Relaxed structures from a DFT study of the reaction O-SiH2(NEt2)* + NH3 → O-SiH2(NH2)* + HNEt2 (co-reactant's ligand exchange; following O-H* + SiH2(NEt2)2 → O-SiH2(NEt2)* + HNEt2; the grafted Si is bonded to one O of the surface) on α-cristobalite SiO2(101) with 4.9 single silanols per nm²

They can include metastable forms and reference structures, such as a clean host or a free molecule. Learned potentials proposed many of the starting structures, and made any amorphous part.

A slab (C4H30N2O64Si33), relaxed in r2SCAN+rVV10 with the first 40 atoms held:
133
Lattice="12.8567 0 0 -2.0524 12.6918 0 0 0 27.5" pbc="T T F"
H 7.08 2.814 6
H 3.353 5.987 6
H -0.375 9.16 6
H 8.755 12.333 6
H 1.73 0.184 6.474
H 10.859 3.357 6.474
H 7.132 6.53 6.474
H 3.405 9.703 6.474
O 5.86 1.102 7.332
O 2.133 4.275 7.332
O 11.262 7.448 7.332
O 7.535 10.621 7.332
Si 6.589 2.542 7.355
Si 2.862 5.715 7.355
Si -0.866 8.888 7.355
Si 8.264 12.061 7.355
Si 2.254 0.294 7.843
O 9.266 0.518 7.774
Si 11.383 3.467 7.843
O 5.539 3.691 7.774
Si 7.656 6.64 7.843
O 1.812 6.864 7.774
Si 3.929 9.813 7.843
O 10.942 10.037 7.774
O 0 2.816 7.898
O 9.129 5.989 7.898
O 5.402 9.162 7.898
O 1.675 12.335 7.898
Si 5.232 0.017 8.345
O 2.383 1.84 8.29
Si 1.505 3.19 8.345
O 11.512 5.013 8.29
Si 10.634 6.363 8.345
O 7.785 8.186 8.29
Si 6.907 9.536 8.345
O 4.058 11.358 8.29
O 7.806 2.577 8.414
O 4.078 5.75 8.414
O 0.351 8.923 8.414
O 9.48 12.096 8.414
Si 10.779 11.24 8.847
Si 9.106 1.72 8.853
O 10.408 2.676 8.864
Si 5.376 4.891 8.855
O 6.681 5.844 8.865
Si 1.646 8.067 8.854
O 2.956 9.013 8.865
O -0.774 12.193 8.865
O 5.287 0.654 9.822
O 1.544 3.829 9.825
O 10.676 6.993 9.827
O 6.917 10.13 9.85
O 10.56 10.673 10.34
O 8.929 1.161 10.359
O 5.178 4.313 10.353
O 1.392 7.533 10.357
O 0.089 2.142 11.21
O 9.192 5.339 11.231
O 1.816 11.616 11.187
Si 4.623 0.356 11.255
Si 0.882 3.554 11.263
Si 10.002 6.744 11.262
O 5.483 8.49 11.328
Si 6.29 9.891 11.323
O 3.571 1.541 11.578
O -0.138 4.753 11.616
O 9.004 7.961 11.598
O 5.298 11.122 11.664
Si 9.41 1.369 11.891
Si 5.64 4.494 11.895
Si 1.915 7.686 11.881
Si 11.089 10.869 11.856
O 3.378 7.032 11.993
O -0.296 10.236 12.014
O 10.881 0.756 12.138
O 7.127 3.901 12.124
O 9.524 2.937 12.281
O 5.734 6.043 12.324
Si 1.234 10.635 12.348
O -1.641 12.43 12.256
O 5.772 0.392 12.391
Si 12.434 1.114 12.36
O 2.037 3.534 12.397
Si 8.665 4.3 12.36
O 11.152 6.726 12.401
Si 4.892 7.429 12.413
O 2.044 9.231 12.357
O 7.473 9.906 12.43
Si 3.352 2.65 12.737
O 8.36 0.6 12.845
O 4.618 3.655 12.834
Si -0.376 5.876 12.757
O 0.885 6.882 12.846
Si 8.813 9.072 12.767
O 10.061 10.098 12.832
Si 5.06 12.264 12.782
O 1.37 11.44 13.747
O -0.186 1.815 13.818
O 8.858 5.008 13.831
O 4.97 8.055 13.885
H 3.241 0.927 14.133
H 0.724 1.772 14.144
O 3.035 1.875 14.138
H 9.76 4.965 14.178
O -0.706 5.146 14.179
H 8.835 7.359 14.15
O 8.677 8.31 14.199
O 4.847 11.589 14.219
H -0.404 4.234 14.271
H 1.977 11.095 14.473
H 5.512 7.566 14.585
H 0.639 9.189 14.934
H 3.137 8.714 15.136
H 6.998 6.025 15.216
N 6.52 6.801 15.663
Si 4.483 11.111 15.722
H 1.027 7.687 15.763
C 1.101 8.774 15.83
H 7.221 7.509 15.857
N 2.811 10.628 15.89
C 2.566 9.163 15.951
H 5.361 9.978 16.082
H 6.147 6.469 16.543
H 0.942 11.325 16.545
H 4.686 12.268 16.628
H 0.513 9.094 16.692
H 2.248 12.482 16.659
C 1.994 11.431 16.824
H 2.972 8.748 16.882
C 2.183 11.081 18.292
H 1.883 10.054 18.503
H 3.228 11.198 18.591
H 1.577 11.739 18.918

A slab (C4H30N2O64Si33), relaxed in r2SCAN+rVV10 with the first 40 atoms held:
133
Lattice="12.8567 0 0 -2.0524 12.6918 0 0 0 27.5" pbc="T T F"
H 7.08 2.814 6
H 3.353 5.987 6
H -0.375 9.16 6
H 8.755 12.333 6
H 1.73 0.184 6.474
H 10.859 3.357 6.474
H 7.132 6.53 6.474
H 3.405 9.703 6.474
O 5.86 1.102 7.332
O 2.133 4.275 7.332
O 11.262 7.448 7.332
O 7.535 10.621 7.332
Si 6.589 2.542 7.355
Si 2.862 5.715 7.355
Si -0.866 8.888 7.355
Si 8.264 12.061 7.355
Si 2.254 0.294 7.843
O 9.266 0.518 7.774
Si 11.383 3.467 7.843
O 5.539 3.691 7.774
Si 7.656 6.64 7.843
O 1.812 6.864 7.774
Si 3.929 9.813 7.843
O 10.942 10.037 7.774
O 0 2.816 7.898
O 9.129 5.989 7.898
O 5.402 9.162 7.898
O 1.675 12.335 7.898
Si 5.232 0.017 8.345
O 2.383 1.84 8.29
Si 1.505 3.19 8.345
O 11.512 5.013 8.29
Si 10.634 6.363 8.345
O 7.785 8.186 8.29
Si 6.907 9.536 8.345
O 4.058 11.358 8.29
O 7.806 2.577 8.414
O 4.078 5.75 8.414
O 0.351 8.923 8.414
O 9.48 12.096 8.414
Si 9.107 1.722 8.85
Si 10.777 11.239 8.844
O 10.409 2.676 8.864
Si 5.375 4.89 8.86
O 6.68 5.844 8.864
Si 1.645 8.067 8.857
O 2.957 9.012 8.865
O -0.773 12.19 8.866
O 5.304 0.661 9.818
O 1.546 3.83 9.823
O 10.697 7 9.819
O 6.896 10.107 9.868
O 10.528 10.674 10.333
O 8.938 1.156 10.355
O 5.181 4.312 10.358
O 1.389 7.543 10.363
Si 4.635 0.34 11.243
O 0.114 2.129 11.212
O 9.205 5.327 11.19
Si 10.016 6.728 11.245
O 1.868 11.583 11.155
Si 0.897 3.547 11.266
O 5.533 8.46 11.428
Si 6.322 9.863 11.363
O 3.563 1.504 11.57
O -0.125 4.739 11.63
O 9.01 7.944 11.568
Si -1.755 10.853 11.832
O 5.333 11.085 11.758
Si 9.436 1.381 11.879
Si 5.65 4.475 11.904
Si 1.918 7.683 11.889
O -0.281 10.219 11.916
O 3.375 7.016 11.975
O 10.899 0.752 12.131
O 7.147 3.896 12.106
O 9.553 2.946 12.262
Si 8.684 4.305 12.341
Si 1.231 10.627 12.31
O -1.63 12.409 12.251
O 5.783 0.383 12.384
Si 12.454 1.099 12.358
O 2.062 3.525 12.388
O 5.718 6.015 12.358
O 11.159 6.715 12.388
O 2.043 9.227 12.377
Si 4.87 7.396 12.474
O 7.523 9.886 12.458
Si 3.361 2.619 12.729
O 8.381 0.624 12.84
O 4.645 3.596 12.828
Si -0.371 5.87 12.762
Si 8.868 9.033 12.755
O 10.112 10.06 12.832
Si 5.083 12.291 12.797
O 0.886 6.88 12.852
O 1.263 11.484 13.682
O -0.165 1.788 13.82
O 8.888 5.034 13.792
O 4.785 7.938 13.968
H 3.153 0.864 14.055
H 0.75 1.766 14.134
O 3.024 1.826 14.117
H 9.793 5.014 14.135
H 8.679 7.293 14.135
O -0.717 5.149 14.183
O 8.784 8.253 14.181
H -0.405 4.244 14.294
O 4.873 11.706 14.297
H 5.474 8.417 14.537
H 1.87 11.281 14.466
H 1.115 9.09 15.043
H 6.412 10.245 15.206
H 3.609 9.422 15.277
H 7.38 8.949 15.445
N 6.428 9.289 15.544
H 5.743 0.86 15.658
Si 4.121 12.137 15.683
H 1.948 7.826 15.938
N 2.684 11.18 15.902
C 1.664 8.879 15.962
C 2.922 9.725 16.067
H 3.595 0.117 16.516
H 6.187 9.308 16.527
H 0.693 11.279 16.542
H 0.989 9.026 16.806
C 1.647 11.754 16.784
H 5.107 11.886 16.767
H 3.42 9.525 17.026
C 1.935 11.627 18.273
H 2.87 12.124 18.541
H 2.008 10.583 18.581
H 1.132 12.087 18.85

A slab (C4H30N2O64Si33), relaxed in r2SCAN+rVV10 with the first 40 atoms held:
133
Lattice="12.8567 0 0 -2.0524 12.6918 0 0 0 27.5" pbc="T T F"
H 7.08 2.814 6
H 3.353 5.987 6
H -0.375 9.16 6
H 8.755 12.333 6
H 1.73 0.184 6.474
H 10.859 3.357 6.474
H 7.132 6.53 6.474
H 3.405 9.703 6.474
O 5.86 1.102 7.332
O 2.133 4.275 7.332
O 11.262 7.448 7.332
O 7.535 10.621 7.332
Si 6.589 2.542 7.355
Si 2.862 5.715 7.355
Si -0.866 8.888 7.355
Si 8.264 12.061 7.355
Si 2.254 0.294 7.843
O 9.266 0.518 7.774
Si 11.383 3.467 7.843
O 5.539 3.691 7.774
Si 7.656 6.64 7.843
O 1.812 6.864 7.774
Si 3.929 9.813 7.843
O 10.942 10.037 7.774
O 0 2.816 7.898
O 9.129 5.989 7.898
O 5.402 9.162 7.898
O 1.675 12.335 7.898
Si 5.232 0.017 8.345
O 2.383 1.84 8.29
Si 1.505 3.19 8.345
O 11.512 5.013 8.29
Si 10.634 6.363 8.345
O 7.785 8.186 8.29
Si 6.907 9.536 8.345
O 4.058 11.358 8.29
O 7.806 2.577 8.414
O 4.078 5.75 8.414
O 0.351 8.923 8.414
O 9.48 12.096 8.414
Si 9.107 1.722 8.85
Si 10.777 11.239 8.845
O 10.409 2.676 8.864
Si 5.375 4.89 8.859
O 6.68 5.845 8.864
Si 1.645 8.067 8.858
O 2.957 9.012 8.865
O -0.773 12.19 8.866
O 5.299 0.657 9.82
O 1.546 3.832 9.823
O 10.698 7.001 9.818
O 6.896 10.108 9.868
O 10.531 10.675 10.334
O 8.936 1.157 10.355
O 5.182 4.306 10.355
O 1.393 7.544 10.365
Si 4.632 0.343 11.247
O 0.112 2.132 11.21
O 9.2 5.332 11.188
Si 10.014 6.732 11.244
O 1.864 11.585 11.171
Si 0.894 3.55 11.264
O 5.52 8.47 11.426
Si 6.317 9.869 11.362
O 3.561 1.509 11.572
O -0.129 4.743 11.625
O 9.009 7.95 11.562
Si 11.098 10.857 11.836
O 5.334 11.097 11.753
Si 9.434 1.385 11.878
Si 5.651 4.476 11.899
Si 1.917 7.683 11.893
O -0.285 10.222 11.928
O 3.374 7.017 11.986
O 10.896 0.754 12.129
O 7.147 3.895 12.106
O 9.555 2.951 12.258
Si 8.683 4.308 12.339
O 5.724 6.02 12.339
Si 1.227 10.625 12.323
O -1.632 12.414 12.251
O 5.78 0.389 12.387
Si 12.451 1.104 12.356
O 2.058 3.53 12.387
O 11.155 6.718 12.387
O 2.041 9.227 12.383
Si 4.873 7.397 12.472
O 7.516 9.884 12.459
Si 3.36 2.627 12.729
O 8.378 0.633 12.841
O 4.642 3.605 12.826
Si -0.376 5.871 12.76
Si 8.864 9.035 12.753
O 10.102 10.068 12.831
Si 5.082 12.298 12.798
O 0.882 6.879 12.853
O 1.252 11.478 13.7
O -0.174 1.799 13.817
O 8.889 5.037 13.79
O 4.808 7.925 13.972
H 3.153 0.876 14.057
H 0.74 1.774 14.136
O 3.025 1.837 14.119
H 9.794 5.012 14.132
H 8.687 7.287 14.126
O -0.726 5.147 14.178
O 8.782 8.248 14.176
H -0.411 4.242 14.291
O 4.874 11.707 14.294
H 5.489 8.425 14.533
H 1.889 11.311 14.461
H 3.546 9.435 15.109
H 6.458 10.255 15.187
H 7.385 8.934 15.443
H 1.859 9.299 15.527
N 6.442 9.302 15.534
H 5.765 0.838 15.713
Si 4.15 12.115 15.701
C 2.819 9.696 15.879
N 2.712 11.169 15.912
H 1.261 12.622 16.315
H 6.197 9.335 16.515
H 0.841 10.991 16.806
C 1.658 11.718 16.789
H 5.167 11.868 16.754
H 3.388 7.964 17.008
C 3.191 9.022 17.192
H 4.089 9.466 17.628
H 2.39 9.091 17.929
H 4.908 0.16 18.199
C 2.097 12.066 18.207
H 2.509 11.204 18.731
H 1.247 12.442 18.78

A slab (H19NO64Si33), relaxed in r2SCAN+rVV10 with the first 40 atoms held:
117
Lattice="12.8567 0 0 -2.0524 12.6918 0 0 0 27.5" pbc="T T F"
H 7.08 2.814 6
H 3.353 5.987 6
H -0.375 9.16 6
H 8.755 12.333 6
H 1.73 0.184 6.474
H 10.859 3.357 6.474
H 7.132 6.53 6.474
H 3.405 9.703 6.474
O 5.86 1.102 7.332
O 2.133 4.275 7.332
O 11.262 7.448 7.332
O 7.535 10.621 7.332
Si 6.589 2.542 7.355
Si 2.862 5.715 7.355
Si -0.866 8.888 7.355
Si 8.264 12.061 7.355
Si 2.254 0.294 7.843
O 9.266 0.518 7.774
Si 11.383 3.467 7.843
O 5.539 3.691 7.774
Si 7.656 6.64 7.843
O 1.812 6.864 7.774
Si 3.929 9.813 7.843
O 10.942 10.037 7.774
O 0 2.816 7.898
O 9.129 5.989 7.898
O 5.402 9.162 7.898
O 1.675 12.335 7.898
Si 5.232 0.017 8.345
O 2.383 1.84 8.29
Si 1.505 3.19 8.345
O 11.512 5.013 8.29
Si 10.634 6.363 8.345
O 7.785 8.186 8.29
Si 6.907 9.536 8.345
O 4.058 11.358 8.29
O 7.806 2.577 8.414
O 4.078 5.75 8.414
O 0.351 8.923 8.414
O 9.48 12.096 8.414
Si 9.108 1.721 8.848
O 10.408 2.678 8.863
Si 5.377 4.891 8.854
O 6.679 5.848 8.864
Si 1.649 8.066 8.854
O 2.955 9.017 8.865
Si 10.777 11.238 8.853
O -0.774 12.19 8.865
O 5.268 0.635 9.833
O 1.538 3.832 9.823
O 10.667 7.01 9.82
O 6.903 10.164 9.834
O 8.935 1.152 10.348
O 10.547 10.673 10.348
O 5.188 4.31 10.351
O 1.443 7.505 10.356
O 0.11 2.139 11.227
O 9.175 5.36 11.208
Si 4.601 0.383 11.277
Si 0.877 3.566 11.264
Si 9.984 6.763 11.253
O 5.467 8.53 11.308
Si 6.261 9.944 11.296
O 1.754 11.665 11.254
O 3.582 1.599 11.589
O -0.156 4.761 11.602
O 8.977 7.975 11.59
O 5.266 11.164 11.651
Si 9.42 1.392 11.874
Si 5.66 4.513 11.888
Si 1.912 7.691 11.894
Si 11.059 10.853 11.874
O -0.327 10.221 12.035
O 10.883 0.767 12.136
O 7.139 3.917 12.132
O 3.383 7.07 12.118
O 9.545 2.961 12.232
O 5.765 6.082 12.261
O 2.032 9.244 12.324
O -1.664 12.414 12.276
O 5.751 0.413 12.416
Si 12.436 1.114 12.374
O 2.036 3.586 12.393
Si 8.682 4.319 12.354
O 11.138 6.748 12.387
Si 4.923 7.451 12.392
O 7.442 9.959 12.4
Si 1.196 10.633 12.382
Si 3.353 2.711 12.744
Si -0.398 5.884 12.744
O 8.353 0.648 12.824
O 4.619 3.715 12.837
O 0.867 6.888 12.838
Si 8.751 9.081 12.754
O 10.028 10.07 12.845
Si 5.06 12.309 12.781
O -0.188 1.816 13.829
O 8.908 5.015 13.814
O 1.358 11.339 13.828
O 5.064 8.071 13.894
H 3.325 1.052 14.244
H 0.718 1.771 14.167
O 3.014 1.961 14.151
H 9.812 4.969 14.155
O -0.744 5.156 14.161
H 5.963 8.191 14.228
O 8.411 8.338 14.162
O 4.92 11.646 14.23
H -0.413 4.259 14.284
H 8.713 7.428 14.265
H 1.974 10.875 14.461
H 3.3 9.122 14.976
N 3.141 9.997 15.466
Si 4.579 10.952 15.651
H 5.764 10.161 16.052
H 2.633 9.804 16.321
H 4.262 11.978 16.668

A slab (H19NO64Si33), relaxed in r2SCAN+rVV10 with the first 40 atoms held:
117
Lattice="12.8567 0 0 -2.0524 12.6918 0 0 0 27.5" pbc="T T F"
H 7.08 2.814 6
H 3.353 5.987 6
H -0.375 9.16 6
H 8.755 12.333 6
H 1.73 0.184 6.474
H 10.859 3.357 6.474
H 7.132 6.53 6.474
H 3.405 9.703 6.474
O 5.86 1.102 7.332
O 2.133 4.275 7.332
O 11.262 7.448 7.332
O 7.535 10.621 7.332
Si 6.589 2.542 7.355
Si 2.862 5.715 7.355
Si -0.866 8.888 7.355
Si 8.264 12.061 7.355
Si 2.254 0.294 7.843
O 9.266 0.518 7.774
Si 11.383 3.467 7.843
O 5.539 3.691 7.774
Si 7.656 6.64 7.843
O 1.812 6.864 7.774
Si 3.929 9.813 7.843
O 10.942 10.037 7.774
O 0 2.816 7.898
O 9.129 5.989 7.898
O 5.402 9.162 7.898
O 1.675 12.335 7.898
Si 5.232 0.017 8.345
O 2.383 1.84 8.29
Si 1.505 3.19 8.345
O 11.512 5.013 8.29
Si 10.634 6.363 8.345
O 7.785 8.186 8.29
Si 6.907 9.536 8.345
O 4.058 11.358 8.29
O 7.806 2.577 8.414
O 4.078 5.75 8.414
O 0.351 8.923 8.414
O 9.48 12.096 8.414
Si 9.108 1.722 8.849
Si 1.643 8.063 8.849
Si 10.781 11.239 8.85
O 10.409 2.677 8.862
Si 5.377 4.893 8.858
O 6.68 5.848 8.863
O 2.953 9.013 8.867
O -0.773 12.193 8.864
O 5.272 0.637 9.836
O 1.543 3.839 9.819
O 10.669 7.016 9.816
O 6.914 10.123 9.854
O 1.369 7.487 10.33
O 10.584 10.672 10.348
O 8.938 1.156 10.352
O 5.193 4.324 10.36
O 0.114 2.14 11.21
O 9.199 5.356 11.211
O 1.809 11.623 11.243
Si 4.62 0.361 11.282
Si 0.882 3.565 11.257
Si 10.004 6.759 11.256
Si 6.294 9.908 11.329
O 5.496 8.509 11.396
O 3.583 1.551 11.624
O -0.157 4.747 11.606
O 8.996 7.969 11.606
O 5.309 11.148 11.661
Si 1.923 7.628 11.843
Si 9.434 1.394 11.875
Si 5.665 4.519 11.9
O 3.385 6.964 11.909
Si -1.755 10.872 11.869
O 10.897 0.764 12.13
O 7.15 3.921 12.123
O -0.289 10.235 12.065
O 9.553 2.96 12.246
O 5.755 6.07 12.327
O 2.074 9.184 12.263
O -1.629 12.433 12.262
O 5.768 0.378 12.426
Si 12.45 1.121 12.363
O 2.047 3.573 12.38
Si 8.69 4.321 12.356
O 11.166 6.754 12.379
Si 4.854 7.416 12.421
O 7.478 9.939 12.44
Si 1.258 10.571 12.353
Si 3.358 2.7 12.747
Si -0.384 5.875 12.747
O 8.374 0.64 12.831
O 4.638 3.68 12.832
O 0.9 6.852 12.832
Si 8.817 9.084 12.765
O 10.064 10.104 12.838
Si 5.088 12.292 12.781
O -0.177 1.823 13.817
O 8.904 5.028 13.813
O 1.44 11.247 13.829
O 4.708 7.966 13.915
H 0.73 1.788 14.154
O 2.992 1.993 14.171
H 9.811 5.011 14.151
O -0.752 5.154 14.161
H 8.621 7.4 14.224
O 8.64 8.365 14.215
O 4.915 11.621 14.243
H 3.367 1.121 14.334
H -0.416 4.262 14.299
H 2.263 11.039 14.283
H 5.303 8.584 14.402
H 7.145 9.266 15.273
H 7.061 12.085 15.493
N 6.224 9.573 15.578
Si 5.84 11.253 15.553
H 5.962 9.066 16.412
H 5.013 11.53 16.746

A slab (H19NO64Si33), relaxed in r2SCAN+rVV10 with the first 40 atoms held:
117
Lattice="12.8567 0 0 -2.0524 12.6918 0 0 0 27.5" pbc="T T F"
H 7.08 2.814 6
H 3.353 5.987 6
H -0.375 9.16 6
H 8.755 12.333 6
H 1.73 0.184 6.474
H 10.859 3.357 6.474
H 7.132 6.53 6.474
H 3.405 9.703 6.474
O 5.86 1.102 7.332
O 2.133 4.275 7.332
O 11.262 7.448 7.332
O 7.535 10.621 7.332
Si 6.589 2.542 7.355
Si 2.862 5.715 7.355
Si -0.866 8.888 7.355
Si 8.264 12.061 7.355
Si 2.254 0.294 7.843
O 9.266 0.518 7.774
Si 11.383 3.467 7.843
O 5.539 3.691 7.774
Si 7.656 6.64 7.843
O 1.812 6.864 7.774
Si 3.929 9.813 7.843
O 10.942 10.037 7.774
O 0 2.816 7.898
O 9.129 5.989 7.898
O 5.402 9.162 7.898
O 1.675 12.335 7.898
Si 5.232 0.017 8.345
O 2.383 1.84 8.29
Si 1.505 3.19 8.345
O 11.512 5.013 8.29
Si 10.634 6.363 8.345
O 7.785 8.186 8.29
Si 6.907 9.536 8.345
O 4.058 11.358 8.29
O 7.806 2.577 8.414
O 4.078 5.75 8.414
O 0.351 8.923 8.414
O 9.48 12.096 8.414
Si 9.109 1.723 8.849
Si 10.778 11.239 8.846
O 10.409 2.678 8.863
Si 5.377 4.892 8.858
O 6.68 5.847 8.863
Si 1.643 8.063 8.851
O 2.953 9.013 8.867
O -0.773 12.19 8.866
O 5.274 0.625 9.84
O 1.55 3.839 9.818
O 10.675 7.016 9.816
O 6.916 10.121 9.854
O 1.374 7.498 10.338
O 10.552 10.672 10.34
O 8.948 1.159 10.353
O 5.195 4.323 10.361
O 0.151 2.117 11.205
O 9.204 5.348 11.197
Si 4.642 0.367 11.299
Si 0.897 3.553 11.258
Si 10.01 6.751 11.253
Si 6.301 9.914 11.333
O 1.814 11.636 11.288
O 5.493 8.52 11.406
O 3.608 1.563 11.631
O -0.157 4.722 11.609
O 9 7.958 11.605
O 5.327 11.159 11.666
Si 11.099 10.851 11.85
Si 9.453 1.395 11.874
Si 5.674 4.524 11.899
O 3.387 6.973 11.92
Si 1.92 7.625 11.854
O -0.294 10.192 11.981
O 10.919 0.768 12.121
O 7.157 3.921 12.118
O 9.568 2.963 12.245
Si 8.698 4.319 12.349
O 5.764 6.077 12.315
O 2.05 9.175 12.313
Si 1.233 10.564 12.35
O -1.616 12.406 12.262
O 5.797 0.394 12.43
Si 12.475 1.103 12.358
O 2.059 3.574 12.382
O 11.17 6.735 12.379
Si 4.86 7.421 12.427
O 7.491 9.935 12.439
Si -0.383 5.853 12.747
O 8.4 0.646 12.837
Si 3.374 2.708 12.754
O 4.649 3.694 12.841
O 0.902 6.83 12.834
Si 8.823 9.072 12.765
O 10.08 10.082 12.838
Si 5.111 12.299 12.794
O -0.148 1.805 13.813
O 8.911 5.035 13.802
O 1.371 11.284 13.809
O 4.724 7.951 13.928
H 0.764 1.781 14.14
H 9.817 5.009 14.144
O 3.008 1.997 14.177
O -0.748 5.133 14.163
H 8.622 7.384 14.217
O 8.648 8.35 14.213
H 3.405 1.134 14.34
H -0.424 4.234 14.289
O 4.967 11.629 14.251
H 5.311 8.58 14.413
H 1.507 10.714 14.569
H 7.157 9.271 15.273
N 6.235 9.563 15.585
Si 5.825 11.239 15.588
H 7.032 12.094 15.626
H 5.985 9.043 16.415
H 4.944 11.46 16.756

A slab (H19NO64Si33), relaxed in r2SCAN+rVV10 with the first 40 atoms held:
117
Lattice="12.8567 0 0 -2.0524 12.6918 0 0 0 27.5" pbc="T T F"
H 7.08 2.814 6
H 3.353 5.987 6
H -0.375 9.16 6
H 8.755 12.333 6
H 1.73 0.184 6.474
H 10.859 3.357 6.474
H 7.132 6.53 6.474
H 3.405 9.703 6.474
O 5.86 1.102 7.332
O 2.133 4.275 7.332
O 11.262 7.448 7.332
O 7.535 10.621 7.332
Si 6.589 2.542 7.355
Si 2.862 5.715 7.355
Si -0.866 8.888 7.355
Si 8.264 12.061 7.355
Si 2.254 0.294 7.843
O 9.266 0.518 7.774
Si 11.383 3.467 7.843
O 5.539 3.691 7.774
Si 7.656 6.64 7.843
O 1.812 6.864 7.774
Si 3.929 9.813 7.843
O 10.942 10.037 7.774
O 0 2.816 7.898
O 9.129 5.989 7.898
O 5.402 9.162 7.898
O 1.675 12.335 7.898
Si 5.232 0.017 8.345
O 2.383 1.84 8.29
Si 1.505 3.19 8.345
O 11.512 5.013 8.29
Si 10.634 6.363 8.345
O 7.785 8.186 8.29
Si 6.907 9.536 8.345
O 4.058 11.358 8.29
O 7.806 2.577 8.414
O 4.078 5.75 8.414
O 0.351 8.923 8.414
O 9.48 12.096 8.414
Si 9.108 1.721 8.848
O 10.408 2.678 8.862
Si 5.377 4.891 8.854
O 6.678 5.849 8.864
Si 1.649 8.066 8.853
O 2.955 9.017 8.865
Si 10.777 11.238 8.852
O -0.774 12.19 8.864
O 5.268 0.635 9.833
O 1.538 3.833 9.823
O 10.666 7.011 9.82
O 6.903 10.165 9.833
O 8.937 1.149 10.347
O 10.552 10.67 10.347
O 5.19 4.311 10.351
O 1.441 7.506 10.355
O 0.11 2.143 11.23
O 9.176 5.363 11.213
Si 4.603 0.386 11.278
Si 0.877 3.569 11.265
Si 9.985 6.765 11.255
O 5.47 8.531 11.308
Si 6.263 9.946 11.296
O 1.756 11.668 11.259
O 3.584 1.602 11.589
O -0.153 4.765 11.604
O 8.98 7.978 11.594
O 5.266 11.164 11.653
Si 9.423 1.39 11.872
Si 5.663 4.514 11.888
Si 1.915 7.692 11.892
Si 11.064 10.854 11.873
O -0.323 10.221 12.039
O 10.885 0.766 12.135
O 7.142 3.917 12.134
O 3.386 7.068 12.109
O 9.549 2.96 12.226
O 5.768 6.082 12.26
O 2.037 9.245 12.321
O -1.659 12.415 12.27
O 5.755 0.418 12.414
Si 12.438 1.114 12.373
O 2.037 3.589 12.394
Si 8.685 4.317 12.355
O 11.141 6.752 12.386
Si 4.924 7.451 12.389
O 7.444 9.963 12.399
Si 1.201 10.633 12.385
Si 3.355 2.714 12.744
Si -0.396 5.89 12.745
O 8.357 0.647 12.824
O 4.621 3.718 12.837
O 0.871 6.891 12.838
Si 8.753 9.087 12.755
O 10.031 10.075 12.845
Si 5.062 12.311 12.781
O -0.184 1.809 13.831
O 8.914 5.005 13.817
O 1.366 11.333 13.834
O 5.057 8.07 13.892
H 0.722 1.762 14.168
O 3.015 1.967 14.152
H 9.819 4.962 14.155
O -0.745 5.166 14.163
H 5.954 8.19 14.232
O 8.411 8.351 14.166
O 4.916 11.655 14.232
H 3.338 1.062 14.253
H -0.395 4.278 14.301
H 8.73 7.45 14.284
H 1.984 10.872 14.467
H 3.279 9.107 14.995
N 3.15 9.992 15.478
Si 4.613 10.913 15.638
H 5.794 10.086 15.97
H 2.648 9.823 16.34
H 4.354 11.91 16.699

A slab (H19NO64Si33), relaxed in r2SCAN+rVV10 with the first 40 atoms held:
117
Lattice="12.8567 0 0 -2.0524 12.6918 0 0 0 27.5" pbc="T T F"
H 7.08 2.814 6
H 3.353 5.987 6
H -0.375 9.16 6
H 8.755 12.333 6
H 1.73 0.184 6.474
H 10.859 3.357 6.474
H 7.132 6.53 6.474
H 3.405 9.703 6.474
O 5.86 1.102 7.332
O 2.133 4.275 7.332
O 11.262 7.448 7.332
O 7.535 10.621 7.332
Si 6.589 2.542 7.355
Si 2.862 5.715 7.355
Si -0.866 8.888 7.355
Si 8.264 12.061 7.355
Si 2.254 0.294 7.843
O 9.266 0.518 7.774
Si 11.383 3.467 7.843
O 5.539 3.691 7.774
Si 7.656 6.64 7.843
O 1.812 6.864 7.774
Si 3.929 9.813 7.843
O 10.942 10.037 7.774
O 0 2.816 7.898
O 9.129 5.989 7.898
O 5.402 9.162 7.898
O 1.675 12.335 7.898
Si 5.232 0.017 8.345
O 2.383 1.84 8.29
Si 1.505 3.19 8.345
O 11.512 5.013 8.29
Si 10.634 6.363 8.345
O 7.785 8.186 8.29
Si 6.907 9.536 8.345
O 4.058 11.358 8.29
O 7.806 2.577 8.414
O 4.078 5.75 8.414
O 0.351 8.923 8.414
O 9.48 12.096 8.414
Si 9.108 1.723 8.848
Si 1.643 8.063 8.85
Si 10.781 11.239 8.85
O 10.409 2.678 8.863
Si 5.377 4.892 8.858
O 6.679 5.847 8.862
O 2.953 9.012 8.867
O -0.773 12.193 8.864
O 5.273 0.632 9.838
O 1.542 3.838 9.819
O 10.67 7.017 9.816
O 6.915 10.122 9.854
O 1.366 7.486 10.33
O 10.583 10.672 10.349
O 8.94 1.158 10.351
O 5.193 4.325 10.361
O 0.114 2.137 11.209
O 9.195 5.358 11.205
O 1.801 11.621 11.245
Si 4.618 0.357 11.284
Si 0.882 3.563 11.257
Si 10.003 6.76 11.253
Si 6.291 9.907 11.328
O 5.489 8.51 11.393
O 3.585 1.551 11.625
O -0.159 4.744 11.606
O 8.996 7.971 11.601
O 5.31 11.15 11.657
Si 1.918 7.626 11.843
Si 9.434 1.399 11.874
Si 5.663 4.521 11.902
O 3.38 6.961 11.909
Si 11.097 10.871 11.871
O 10.895 0.768 12.134
O 7.149 3.924 12.126
O -0.295 10.232 12.068
O 9.553 2.965 12.243
O 5.752 6.072 12.328
O 2.069 9.182 12.264
O -1.633 12.432 12.267
O 5.761 0.367 12.432
Si 12.449 1.122 12.365
O 2.046 3.572 12.38
Si 8.689 4.326 12.354
O 11.162 6.749 12.38
Si 4.848 7.417 12.419
O 7.472 9.933 12.444
Si 1.252 10.569 12.355
Si 3.358 2.699 12.748
Si -0.387 5.872 12.748
O 8.367 0.65 12.826
O 4.637 3.681 12.834
O 0.896 6.85 12.833
Si 8.812 9.08 12.764
O 10.058 10.103 12.838
Si 5.089 12.292 12.781
O -0.177 1.828 13.818
O 8.909 5.036 13.809
O 1.433 11.243 13.831
O 4.698 7.97 13.911
H 9.816 5.012 14.147
H 0.731 1.792 14.154
O 2.989 1.995 14.172
O -0.754 5.149 14.161
H 8.637 7.387 14.215
O 8.635 8.353 14.21
O 4.937 11.62 14.244
H 3.367 1.125 14.339
H -0.42 4.254 14.295
H 2.255 11.036 14.287
H 5.296 8.582 14.401
H 7.142 9.214 15.282
H 7.181 12.005 15.35
Si 5.921 11.25 15.513
N 6.232 9.558 15.579
H 5.943 9.073 16.417
H 5.182 11.618 16.739
